Relaxed structures: Zn6TiO8

A uniaxial stress strained Zn6TiO8 along [111]. Positive strain is tensile. Indices refer to the conventional cell of the ordered crystal (Fm-3m). The atoms and the rest of the lattice relaxed, so that the only stress is the imposed one.

Zn6TiO8 (Fm-3m), relaxed in r2SCAN (our DFT code):
{"group": "Fm-3m", "cell": {"a": 8.525}, "sites": [["O", "8c", 0.25, 0.25, 0.25], ["O", "24e", 0, 0, 0.2305], ["Ti", "4a", 0, 0, 0], ["Zn", "24d", 0, 0.25, 0.25]]}

Zn6TiO8 (Fm-3m), relaxed in PBEsol (our DFT code):
{"group": "Fm-3m", "cell": {"a": 8.514}, "sites": [["O", "8c", 0.25, 0.25, 0.25], ["O", "24e", 0, 0, 0.2308], ["Ti", "4a", 0, 0, 0], ["Zn", "24d", 0, 0.25, 0.25]]}

Zn6TiO8 (Fm-3m), relaxed in WC (SIESTA):
{"group": "Fm-3m", "cell": {"a": 8.526}, "sites": [["O", "8c", 0.25, 0.25, 0.25], ["O", "24e", 0, 0, 0.2306], ["Ti", "4a", 0, 0, 0], ["Zn", "24d", 0, 0.25, 0.25]]}

Zn6TiO8 (Fm-3m), -1.5% uniaxial strain along [111], relaxed in r2SCAN (our DFT code):
{"group": "R-3m", "cell": {"a": 6.056, "c": 14.544}, "sites": [["O", "6c", 0, 0, 0.2515], ["O", "18h", 0.0267, 0.5134, 0.7442], ["Ti", "3a", 0, 0, 0], ["Zn", "9d", 0, 0.5, 0.5], ["Zn", "9e", 0, 0.5, 0]]}

Zn6TiO8 (Fm-3m), -1.5% uniaxial strain along [111], relaxed in PBEsol (our DFT code):
{"group": "R-3m", "cell": {"a": 6.05, "c": 14.526}, "sites": [["O", "6c", 0, 0, 0.2516], ["O", "18h", 0.0264, 0.5132, 0.7442], ["Ti", "3a", 0, 0, 0], ["Zn", "9d", 0, 0.5, 0.5], ["Zn", "9e", 0, 0.5, 0]]}

Zn6TiO8 (Fm-3m), -1.5% uniaxial strain along [111], relaxed in WC (SIESTA):
{"group": "R-3m", "cell": {"a": 6.057, "c": 14.546}, "sites": [["O", "6c", 0, 0, 0.2514], ["O", "18h", 0.0265, 0.5133, 0.7442], ["Ti", "3a", 0, 0, 0], ["Zn", "9d", 0, 0.5, 0.5], ["Zn", "9e", 0, 0.5, 0]]}

Zn6TiO8 (Fm-3m), -0.75% uniaxial strain along [111], relaxed in r2SCAN (our DFT code):
{"group": "R-3m", "cell": {"a": 6.042, "c": 14.655}, "sites": [["O", "6c", 0, 0, 0.2508], ["O", "18h", 0.0264, 0.5132, 0.7438], ["Ti", "3a", 0, 0, 0], ["Zn", "9d", 0, 0.5, 0.5], ["Zn", "9e", 0, 0.5, 0]]}

Zn6TiO8 (Fm-3m), -0.75% uniaxial strain along [111], relaxed in PBEsol (our DFT code):
{"group": "R-3m", "cell": {"a": 6.035, "c": 14.637}, "sites": [["O", "6c", 0, 0, 0.2508], ["O", "18h", 0.026, 0.513, 0.7439], ["Ti", "3a", 0, 0, 0], ["Zn", "9d", 0, 0.5, 0.5], ["Zn", "9e", 0, 0.5, 0]]}

Zn6TiO8 (Fm-3m), -0.75% uniaxial strain along [111], relaxed in WC (SIESTA):
{"group": "R-3m", "cell": {"a": 6.043, "c": 14.656}, "sites": [["O", "6c", 0, 0, 0.2507], ["O", "18h", 0.0262, 0.5131, 0.7439], ["Ti", "3a", 0, 0, 0], ["Zn", "9d", 0, 0.5, 0.5], ["Zn", "9e", 0, 0.5, 0]]}

Zn6TiO8 (Fm-3m), +0.75% uniaxial strain along [111], relaxed in r2SCAN (our DFT code):
{"group": "R-3m", "cell": {"a": 6.015, "c": 14.876}, "sites": [["O", "6c", 0, 0, 0.2492], ["O", "18h", 0.0256, 0.5128, 0.7432], ["Ti", "3a", 0, 0, 0], ["Zn", "9d", 0, 0.5, 0.5], ["Zn", "9e", 0, 0.5, 0]]}

Zn6TiO8 (Fm-3m), +0.75% uniaxial strain along [111], relaxed in PBEsol (our DFT code):
{"group": "R-3m", "cell": {"a": 6.007, "c": 14.858}, "sites": [["O", "6c", 0, 0, 0.2492], ["O", "18h", 0.0253, 0.5126, 0.7432], ["Ti", "3a", 0, 0, 0], ["Zn", "9d", 0, 0.5, 0.5], ["Zn", "9e", 0, 0.5, 0]]}

Zn6TiO8 (Fm-3m), +0.75% uniaxial strain along [111], relaxed in WC (SIESTA):
{"group": "R-3m", "cell": {"a": 6.015, "c": 14.878}, "sites": [["O", "6c", 0, 0, 0.2491], ["O", "18h", 0.0254, 0.5127, 0.7432], ["Ti", "3a", 0, 0, 0], ["Zn", "9d", 0, 0.5, 0.5], ["Zn", "9e", 0, 0.5, 0]]}

Zn6TiO8 (Fm-3m), +1.5% uniaxial strain along [111], relaxed in r2SCAN (our DFT code):
{"group": "R-3m", "cell": {"a": 6.002, "c": 14.987}, "sites": [["O", "6c", 0, 0, 0.2483], ["O", "18h", 0.0252, 0.5126, 0.7428], ["Ti", "3a", 0, 0, 0], ["Zn", "9d", 0, 0.5, 0.5], ["Zn", "9e", 0, 0.5, 0]]}

Zn6TiO8 (Fm-3m), +1.5% uniaxial strain along [111], relaxed in PBEsol (our DFT code):
{"group": "R-3m", "cell": {"a": 5.993, "c": 14.969}, "sites": [["O", "6c", 0, 0, 0.2482], ["O", "18h", 0.0248, 0.5124, 0.7429], ["Ti", "3a", 0, 0, 0], ["Zn", "9d", 0, 0.5, 0.5], ["Zn", "9e", 0, 0.5, 0]]}

Zn6TiO8 (Fm-3m), +1.5% uniaxial strain along [111], relaxed in WC (SIESTA):
{"group": "R-3m", "cell": {"a": 6.0, "c": 14.989}, "sites": [["O", "6c", 0, 0, 0.2482], ["O", "18h", 0.025, 0.5125, 0.7428], ["Ti", "3a", 0, 0, 0], ["Zn", "9d", 0, 0.5, 0.5], ["Zn", "9e", 0, 0.5, 0]]}

Zn6TiO8 (Fm-3m), +1.5% uniaxial strain along [111], other dimensions held, relaxed in r2SCAN (our DFT code):
{"group": "R-3m", "cell": {"a": 6.028, "c": 14.987}, "sites": [["O", "6c", 0, 0, 0.2486], ["O", "18h", 0.026, 0.513, 0.7428], ["Ti", "3a", 0, 0, 0], ["Zn", "9d", 0, 0.5, 0.5], ["Zn", "9e", 0, 0.5, 0]]}

Zn6TiO8 (Fm-3m), +1.5% uniaxial strain along [111], other dimensions held, relaxed in PBEsol (our DFT code):
{"group": "R-3m", "cell": {"a": 6.021, "c": 14.969}, "sites": [["O", "6c", 0, 0, 0.2486], ["O", "18h", 0.0257, 0.5129, 0.7428], ["Ti", "3a", 0, 0, 0], ["Zn", "9d", 0, 0.5, 0.5], ["Zn", "9e", 0, 0.5, 0]]}

Zn6TiO8 (Fm-3m), +1.5% uniaxial strain along [111], other dimensions held, relaxed in WC (SIESTA):
{"group": "R-3m", "cell": {"a": 6.029, "c": 14.989}, "sites": [["O", "6c", 0, 0, 0.2484], ["O", "18h", 0.0258, 0.5129, 0.7427], ["Ti", "3a", 0, 0, 0], ["Zn", "9d", 0, 0.5, 0.5], ["Zn", "9e", 0, 0.5, 0]]}
